Relaxed structures: I-42d MgSiAs2(101) on F-43m AlSb(100)

2 cells of MgSiAs2(101) on 4 of AlSb(100), with [010] along [001]; the film is strained by +4.5% and +1.1% in the plane and −1.8% along its normal. The learned potential PET-MAD placed the film on the substrate, for up to three pairs of terminations. DFT then relaxed up to 6 Å on each side of the interface, with the rest of the substrate held and the rest of the film rigid, and the same atoms of each slab alone.

The interface (32 Al, 40 As, 20 Mg, 32 Sb and 20 Si atoms), relaxed in r2SCAN+rVV10:
144
Lattice="4.3594 4.3594 0 -8.7189 8.7189 0 0 0 64" pbc="T T F"
Sb -1.899 4.371 7.578
Sb 1.915 4.372 7.572
Sb -6.259 8.73 7.578
Sb -2.444 8.731 7.572
Al 0.007 0.039 8.311
Al -4.352 4.399 8.311
Al -2.176 2.189 9.159
Al -6.535 6.549 9.159
Al -2.163 6.553 9.158
Al -6.523 10.913 9.158
Sb 0.01 2.143 10.75
Sb -4.349 6.503 10.75
Sb 0.01 6.577 10.756
Sb -4.35 10.936 10.756
Al 0 0 12.288
Al -4.359 4.359 12.288
Al 0 4.359 12.288
Al -4.359 8.719 12.288
Sb -2.18 4.359 13.829
Sb 2.18 4.359 13.829
Sb -6.539 8.719 13.829
Sb -2.18 8.719 13.829
Al -2.18 2.18 15.371
Al 2.18 2.18 15.371
Al -6.539 6.539 15.371
Al -2.18 6.539 15.371
Sb 0 2.18 16.912
Sb -4.359 6.539 16.912
Sb 0 6.539 16.912
Sb -4.359 10.899 16.912
Al 0 0 18.453
Al -4.359 4.359 18.453
Al 0 4.359 18.453
Al -4.359 8.719 18.453
Sb -2.18 4.359 19.995
Sb 2.18 4.359 19.995
Sb -6.539 8.719 19.995
Sb -2.18 8.719 19.995
Al -2.18 2.18 21.536
Al 2.18 2.18 21.536
Al -6.539 6.539 21.536
Al -2.18 6.539 21.536
Sb 0 2.18 23.077
Sb -4.359 6.539 23.077
Sb 0 6.539 23.077
Sb -4.359 10.899 23.077
Al 0 0 24.619
Al -4.359 4.359 24.619
Al 0 4.359 24.619
Al -4.359 8.719 24.619
Sb -6.522 8.817 26.091
Sb -2.19 4.259 26.157
Sb 2.178 4.408 26.152
Sb -2.18 8.703 26.219
Al -6.55 6.668 27.601
Al 2.182 2.249 27.679
Al -2.161 6.397 27.683
Al -2.133 2.142 27.815
Sb -4.321 11.29 29.115
Sb -0.053 6.512 29.223
Sb -4.366 6.901 29.208
Sb 0.104 2.06 29.332
Al -3.69 9.249 30.535
Al 0.364 4.296 30.616
Mg -7.82 8.788 31.134
As -1.227 9.873 31.128
Mg -0.62 7.445 31.772
As -2.475 2.834 32.323
As -5.259 9.123 32.417
Si 1.583 4.855 32.755
Si -4.971 6.821 32.984
As 3.847 4.224 33.317
As -2.612 6.474 33.368
Si -2.097 4.266 34.122
Si -4.459 10.739 34.071
As 0.225 4.138 34.593
As -2.137 10.53 34.669
Mg 0.424 1.554 35.232
Mg -1.684 8.032 35.335
As -3.45 3.71 35.977
As -5.718 10.219 35.994
Mg 0.953 5.481 36.635
Mg -5.586 7.661 36.635
As 3.458 5.125 37.429
As -3.081 7.305 37.429
Si -2.896 4.961 37.897
Si -5.075 11.5 37.897
As -0.642 4.522 38.527
As -2.822 11.061 38.527
Si -0.196 2.263 39.144
Si -2.376 8.802 39.144
As -0.033 8.623 39.615
As -6.572 10.802 39.615
Mg 0.323 6.117 40.414
Mg -6.216 8.297 40.414
As -1.45 1.662 41.056
As -3.63 8.201 41.056
Mg 2.995 3.439 41.705
Mg -3.544 5.619 41.705
As -1.039 5.263 42.499
As -3.218 11.802 42.499
Si -0.853 2.919 42.967
Si -3.033 9.458 42.967
As 1.4 2.48 43.596
As -0.779 9.019 43.596
Si -0.334 6.76 44.213
Si -6.873 8.939 44.213
As 2.009 6.58 44.684
As -4.53 8.76 44.684
Mg 2.365 4.075 45.483
Mg -4.174 6.255 45.483
As -1.588 6.159 46.125
As -8.127 8.339 46.125
Mg -1.502 3.577 46.774
Mg -3.681 10.116 46.774
As 1.004 3.221 47.568
As -1.176 9.76 47.568
Si -0.991 7.416 48.036
Si -7.53 9.596 48.036
As 1.263 6.977 48.665
As -5.277 9.157 48.665
Si 1.708 4.718 49.283
Si -4.831 6.897 49.283
As 4.051 4.538 49.754
As -2.488 6.718 49.754
Mg -2.132 4.213 50.553
Mg -4.311 10.752 50.553
As -6.111 6.264 51.117
As 0.468 4.163 51.222
Mg 0.58 1.545 51.803
Mg -1.79 8.112 51.959
As 0.765 7.767 52.642
As -5.652 9.897 52.655
Si -5.579 7.483 53.021
Si 1.103 5.426 53.145
As 3.353 4.987 53.741
Si -2.536 5.062 53.845
As -3.375 7.216 53.954
Si -4.947 11.435 54.437
As -2.615 10.967 54.742
As -0.458 4.896 54.877
Mg 0.398 2.397 55.171
Mg -5.81 8.72 55.589
As -6.056 11.063 56.451

The strained slab of I-42d MgSiAs2(101) alone (40 As, 20 Mg and 20 Si atoms), relaxed in r2SCAN+rVV10:
80
Lattice="4.3594 4.3594 0 -8.7189 8.7189 0 0 0 40.32" pbc="T T F"
As -5.195 5.952 7.305
Mg -3.253 10.254 7.885
Mg -0.784 8.009 8.558
As -2.663 2.866 8.894
As -5.362 9.41 9.004
Si -4.915 7.055 9.341
As 3.95 4.342 9.816
Si 1.807 5.158 9.972
As -2.607 6.685 9.986
Si -2.188 4.44 10.615
Si -4.437 10.843 10.677
As 0.141 4.065 11.106
As -2.045 10.72 11.128
Mg 0.548 1.517 11.808
Mg -1.679 8.233 11.946
As -3.425 3.788 12.528
As -5.642 10.285 12.602
Mg 0.995 5.537 13.203
Mg -5.544 7.717 13.203
As 3.5 5.181 13.997
As -3.039 7.361 13.997
Si -2.854 5.017 14.465
Si -5.033 11.557 14.465
As -0.6 4.578 15.095
As -2.78 11.117 15.095
Si -0.154 2.319 15.712
Si -2.334 8.858 15.712
As 0.009 8.679 16.183
As -6.531 10.858 16.183
Mg 0.365 6.173 16.982
Mg -6.174 8.353 16.982
As -1.408 1.718 17.624
As -3.588 8.258 17.624
Mg 3.037 3.495 18.272
Mg -3.502 5.675 18.272
As -0.997 5.319 19.067
As -3.176 11.858 19.067
Si -0.812 2.975 19.535
Si -2.991 9.514 19.535
As 1.442 2.536 20.164
As -0.738 9.075 20.164
Si -0.292 6.816 20.781
Si -6.831 8.996 20.781
As 2.051 6.637 21.252
As -4.489 8.816 21.252
Mg 2.407 4.131 22.051
Mg -4.132 6.311 22.051
As -1.546 6.215 22.693
As -8.085 8.395 22.693
Mg -1.46 3.633 23.342
Mg -3.64 10.172 23.342
As 1.045 3.277 24.136
As -1.134 9.816 24.136
Si -0.949 7.472 24.604
Si -7.488 9.652 24.604
As 1.305 7.033 25.233
As -5.235 9.213 25.233
Si 1.75 4.774 25.851
Si -4.789 6.954 25.851
As 4.093 4.594 26.322
As -2.446 6.774 26.322
Mg -2.09 4.269 27.121
Mg -4.27 10.808 27.121
As -6.069 6.32 27.685
As 0.51 4.219 27.79
Mg 0.622 1.601 28.371
Mg -1.748 8.168 28.527
As 0.807 7.824 29.21
As -5.61 9.954 29.223
Si -5.537 7.54 29.588
Si 1.145 5.482 29.712
As 3.394 5.044 30.309
Si -2.494 5.119 30.413
As -3.333 7.272 30.522
Si -4.906 11.491 31.005
As -2.573 11.023 31.309
As -0.417 4.952 31.445
Mg 0.439 2.453 31.739
Mg -5.768 8.776 32.157
As -6.014 11.12 33.019

The interface (32 Al, 40 As, 20 Mg, 32 Sb and 20 Si atoms), relaxed in r2SCAN+rVV10:
144
Lattice="4.3594 4.3594 0 -8.7189 8.7189 0 0 0 64" pbc="T T F"
Sb -1.899 4.371 7.771
Sb 1.915 4.372 7.765
Sb -6.259 8.73 7.771
Sb -2.444 8.731 7.765
Al 0.007 0.039 8.503
Al -4.352 4.399 8.503
Al -2.176 2.189 9.351
Al -6.535 6.549 9.351
Al -2.163 6.553 9.351
Al -6.523 10.913 9.351
Sb 0.01 2.143 10.943
Sb -4.349 6.503 10.943
Sb 0.01 6.577 10.948
Sb -4.35 10.936 10.948
Al 0 0 12.481
Al -4.359 4.359 12.481
Al 0 4.359 12.481
Al -4.359 8.719 12.481
Sb -2.18 4.359 14.022
Sb 2.18 4.359 14.022
Sb -6.539 8.719 14.022
Sb -2.18 8.719 14.022
Al -2.18 2.18 15.563
Al 2.18 2.18 15.563
Al -6.539 6.539 15.563
Al -2.18 6.539 15.563
Sb 0 2.18 17.105
Sb -4.359 6.539 17.105
Sb 0 6.539 17.105
Sb -4.359 10.899 17.105
Al 0 0 18.646
Al -4.359 4.359 18.646
Al 0 4.359 18.646
Al -4.359 8.719 18.646
Sb -2.18 4.359 20.187
Sb 2.18 4.359 20.187
Sb -6.539 8.719 20.187
Sb -2.18 8.719 20.187
Al -2.18 2.18 21.729
Al 2.18 2.18 21.729
Al -6.539 6.539 21.729
Al -2.18 6.539 21.729
Sb 0 2.18 23.27
Sb -4.359 6.539 23.27
Sb 0 6.539 23.27
Sb -4.359 10.899 23.27
Al 0 0 24.811
Al -4.359 4.359 24.811
Al 0 4.359 24.811
Al -4.359 8.719 24.811
Sb -2.191 4.249 26.338
Sb 2.175 4.389 26.344
Sb -6.526 8.793 26.291
Sb -2.186 8.685 26.414
Al -6.576 6.642 27.806
Al 2.161 2.225 27.875
Al -2.169 6.374 27.876
Al 2.219 6.493 27.991
Sb -4.351 11.242 29.324
Sb -0.052 6.507 29.407
Sb -4.393 6.825 29.41
Sb 0.077 2.027 29.526
Al -3.749 9.178 30.732
Al 0.418 4.277 30.759
As -1.275 9.765 31.31
Mg -7.901 8.75 31.36
Mg -0.735 7.32 31.99
As -2.599 2.709 32.549
As -5.335 9.023 32.606
Si 1.491 4.75 32.986
Si -5.061 6.716 33.175
As 3.754 4.113 33.53
As -2.712 6.358 33.583
Si -2.204 4.144 34.334
Si -4.554 10.626 34.273
As 0.119 3.995 34.798
As -2.229 10.414 34.855
Mg 0.326 1.421 35.449
Mg -1.788 7.917 35.544
As -3.557 3.582 36.186
As -5.812 10.09 36.193
Mg 0.85 5.35 36.84
Mg -5.689 7.53 36.84
As 3.356 4.994 37.634
As -3.183 7.174 37.634
Si -2.998 4.83 38.102
Si -5.178 11.369 38.102
As -0.745 4.391 38.732
As -2.924 10.93 38.732
Si -0.299 2.132 39.349
Si -2.479 8.671 39.349
As -0.136 8.491 39.82
As -6.675 10.671 39.82
Mg 0.221 5.986 40.619
Mg -6.319 8.166 40.619
As 2.806 5.891 41.261
As -3.733 8.07 41.261
Mg 2.893 3.308 41.91
Mg -3.647 5.488 41.91
As -1.141 5.132 42.704
As -3.321 11.671 42.704
Si -0.956 2.788 43.172
Si -3.136 9.327 43.172
As 1.298 2.349 43.801
As -0.882 8.888 43.801
Si -0.436 6.629 44.419
Si -6.976 8.808 44.419
As 1.906 6.449 44.889
As -4.633 8.629 44.889
Mg 2.263 3.944 45.689
Mg -4.277 6.124 45.689
As -1.691 6.028 46.33
As -3.87 12.567 46.33
Mg -1.605 3.446 46.979
Mg -3.784 9.985 46.979
As 0.901 3.09 47.773
As -1.279 9.629 47.773
Si -1.094 7.285 48.241
Si -7.633 9.465 48.241
As 1.16 6.846 48.871
As -5.379 9.026 48.871
Si 1.606 4.587 49.488
Si -4.934 6.766 49.488
As 3.948 4.407 49.959
As -2.591 6.587 49.959
Mg -2.234 4.082 50.758
Mg -4.414 10.621 50.758
As 0.317 4.005 51.439
As -6.168 6.23 51.454
Mg -1.73 7.977 51.967
Mg 0.241 1.384 52.125
As -5.843 9.91 52.698
As 0.725 7.634 52.829
Si -5.538 7.642 53.277
Si 0.734 5.291 53.425
As -3.277 7.194 53.995
As 2.951 4.75 54.172
Si -5.24 11.117 54.634
Si -3.096 4.822 54.653
As -7.014 7.233 55.148
Mg -1.414 9.037 55.129
As -0.731 4.755 55.263
Mg 0.05 2.2 55.438
As -6.425 9.648 56.245

The strained slab of I-42d MgSiAs2(101) alone (40 As, 20 Mg and 20 Si atoms), relaxed in r2SCAN+rVV10:
80
Lattice="4.3594 4.3594 0 -8.7189 8.7189 0 0 0 38.4" pbc="T T F"
As -5.344 5.764 6.55
Mg -3.402 10.065 7.129
Mg -0.933 7.821 7.803
As 1.549 7.038 8.139
As -5.511 9.223 8.249
Si -5.064 6.868 8.586
As 3.801 4.154 9.061
Si 1.658 4.97 9.217
As -2.756 6.498 9.231
Si -2.337 4.252 9.86
Si -4.586 10.655 9.921
As -0.007 3.877 10.351
As -2.194 10.532 10.373
Mg 0.398 1.329 11.053
Mg -1.828 8.045 11.191
As -3.574 3.6 11.773
As -5.791 10.098 11.847
Mg 0.846 5.35 12.448
Mg -5.694 7.53 12.448
As 3.351 4.994 13.242
As -3.188 7.173 13.242
Si -3.003 4.83 13.71
Si -5.183 11.369 13.71
As -0.749 4.391 14.339
As -2.929 10.93 14.339
Si -0.304 2.131 14.957
Si -2.483 8.671 14.957
As -0.141 8.491 15.427
As -6.68 10.671 15.427
Mg 0.216 5.986 16.227
Mg -6.323 8.166 16.227
As 2.802 5.89 16.868
As -3.738 8.07 16.868
Mg 2.888 3.308 17.517
Mg -3.651 5.488 17.517
As -1.146 5.131 18.311
As -3.326 11.671 18.311
Si -0.961 2.788 18.779
Si -3.141 9.327 18.779
As 1.293 2.349 19.409
As -0.887 8.888 19.409
Si -0.441 6.628 20.026
Si -6.981 8.808 20.026
As 1.901 6.449 20.497
As -4.638 8.629 20.497
Mg 2.258 3.944 21.296
Mg -4.281 6.123 21.296
As -1.695 6.028 21.938
As -3.875 12.567 21.938
Mg -1.609 3.445 22.587
Mg -3.789 9.985 22.587
As 0.896 3.089 23.381
As -1.284 9.628 23.381
Si -1.099 7.285 23.849
Si -7.638 9.465 23.849
As 1.155 6.846 24.478
As -5.384 9.025 24.478
Si 1.601 4.586 25.095
Si -4.938 6.766 25.095
As 3.943 4.407 25.566
As -2.596 6.587 25.566
Mg -2.239 4.081 26.366
Mg -4.419 10.621 26.366
As 0.312 4.005 27.047
As -6.173 6.229 27.061
Mg -1.735 7.977 27.575
Mg 0.237 1.384 27.732
As -5.848 9.91 28.305
As 0.72 7.634 28.436
Si -5.543 7.642 28.884
Si 0.729 5.291 29.032
As -3.282 7.194 29.602
As 2.946 4.75 29.78
Si -5.245 11.116 30.241
Si -3.101 4.822 30.261
Mg -1.419 9.037 30.737
As -7.018 7.233 30.756
As -0.735 4.755 30.87
Mg 0.045 2.2 31.045
As -6.429 9.648 31.853

The interface (32 Al, 40 As, 20 Mg, 32 Sb and 20 Si atoms), relaxed in r2SCAN+rVV10:
144
Lattice="4.3594 4.3594 0 -8.7189 8.7189 0 0 0 64" pbc="T T F"
Sb 2.084 4.363 6.976
Sb -2.275 8.722 6.976
Al 2.192 2.814 8.99
Al 2.197 5.917 8.985
Al -2.167 7.173 8.99
Al -2.163 10.276 8.985
Sb 0.013 2.181 10.386
Sb -4.346 6.54 10.386
Sb 0.017 6.556 10.379
Sb -4.342 10.915 10.379
Al -4.339 4.366 11.942
Al -0.022 4.369 11.931
Al -8.699 8.725 11.942
Al -4.381 8.729 11.931
Sb -2.18 4.359 13.47
Sb 2.18 4.359 13.47
Sb -6.539 8.719 13.47
Sb -2.18 8.719 13.47
Al -2.18 2.18 15.012
Al 2.18 2.18 15.012
Al -6.539 6.539 15.012
Al -2.18 6.539 15.012
Sb 0 2.18 16.553
Sb -4.359 6.539 16.553
Sb 0 6.539 16.553
Sb -4.359 10.899 16.553
Al 0 0 18.094
Al -4.359 4.359 18.094
Al 0 4.359 18.094
Al -4.359 8.719 18.094
Sb -2.18 4.359 19.636
Sb 2.18 4.359 19.636
Sb -6.539 8.719 19.636
Sb -2.18 8.719 19.636
Al -2.18 2.18 21.177
Al 2.18 2.18 21.177
Al -6.539 6.539 21.177
Al -2.18 6.539 21.177
Sb 0 2.18 22.718
Sb -4.359 6.539 22.718
Sb 0 6.539 22.718
Sb -4.359 10.899 22.718
Al 0 0 24.259
Al -4.359 4.359 24.259
Al 0 4.359 24.259
Al -4.359 8.719 24.259
Sb -2.18 4.359 25.801
Sb 2.18 4.359 25.801
Sb -6.539 8.719 25.801
Sb -2.18 8.719 25.801
Al -6.468 6.564 27.231
Al -2.199 6.505 27.291
Al -2.132 2.184 27.436
Al 2.147 2.203 27.409
Sb -4.228 10.959 28.728
Sb -4.361 6.601 28.814
Sb -0.088 6.522 28.88
Sb 0.017 2.335 29.138
Al -3.833 8.795 30.228
Al -0.662 8.789 30.169
Al -8.325 8.674 30.391
Al -0.626 4.621 30.71
Sb -2.945 3.725 31.77
Sb -6.04 9.136 31.83
As 3.058 3.271 31.853
Mg -2.054 8.818 32.597
Mg 0.737 2.37 32.878
As 0.003 4.875 33.279
As -6.52 6.929 33.429
Si -2.307 4.968 33.894
Si -4.498 11.748 33.866
As -2.785 7.233 34.469
As -0.479 0.889 34.635
Si 1.591 5.629 35.022
Si -5.018 7.752 35.097
As -5.187 10.122 35.502
As -3.038 3.55 35.626
Mg -1.19 8.285 36.339
Mg 1.11 1.813 36.481
As 0.943 4.378 36.956
As -5.599 6.504 37.008
Mg -1.637 4.405 37.647
Mg -3.816 10.944 37.647
As 0.187 0.371 38.441
As -1.993 6.91 38.441
Si 2.203 4.916 38.909
Si -4.336 7.095 38.909
As -2.596 2.81 39.538
As -4.775 9.349 39.538
Si -0.496 7.615 40.156
Si -7.035 9.795 40.156
As 1.505 3.419 40.626
As -5.035 5.598 40.626
Mg -1.001 3.775 41.426
Mg -3.18 10.314 41.426
As -1.096 6.361 42.067
As -7.635 8.541 42.067
Mg 2.861 4.267 42.716
Mg -3.679 6.447 42.716
As -1.855 2.413 43.51
As -4.035 8.952 43.51
Si 0.161 6.958 43.978
Si -6.378 9.137 43.978
As 1.901 2.672 44.608
As -4.638 4.852 44.608
Si -0.358 3.118 45.225
Si -2.538 9.657 45.225
As -0.537 5.461 45.696
As -7.077 7.64 45.696
Mg 3.497 3.638 46.495
Mg -3.043 5.817 46.495
As -0.959 1.864 47.137
As -3.138 8.403 47.137
Mg 0.818 6.31 47.785
Mg -5.721 8.489 47.785
As -3.897 4.455 48.58
As -6.077 10.995 48.58
Si 0.298 2.461 49.048
Si -1.881 9 49.048
As -0.141 4.715 49.677
As -6.68 6.894 49.677
Si -2.4 5.16 50.294
Si -4.58 11.699 50.294
As -0.4 0.964 50.765
As -2.58 7.503 50.765
Mg 1.454 5.68 51.565
Mg -5.085 7.859 51.565
As -2.981 3.871 52.245
As -5.117 10.464 52.261
Mg 0.99 1.825 52.774
Mg -1.243 8.155 52.931
As -5.796 6.43 53.504
As 0.647 4.279 53.635
Si -3.704 11.094 54.083
Si -1.695 4.288 54.231
As 0.208 0.277 54.801
As -2.237 6.505 54.979
Si -4.589 7.033 55.44
Si 2.195 4.818 55.46
Mg 2.05 2.141 55.936
As -4.113 9.619 55.955
As -2.232 2.824 56.069
Mg -0.427 7.964 56.244
As -1.698 10.208 57.052
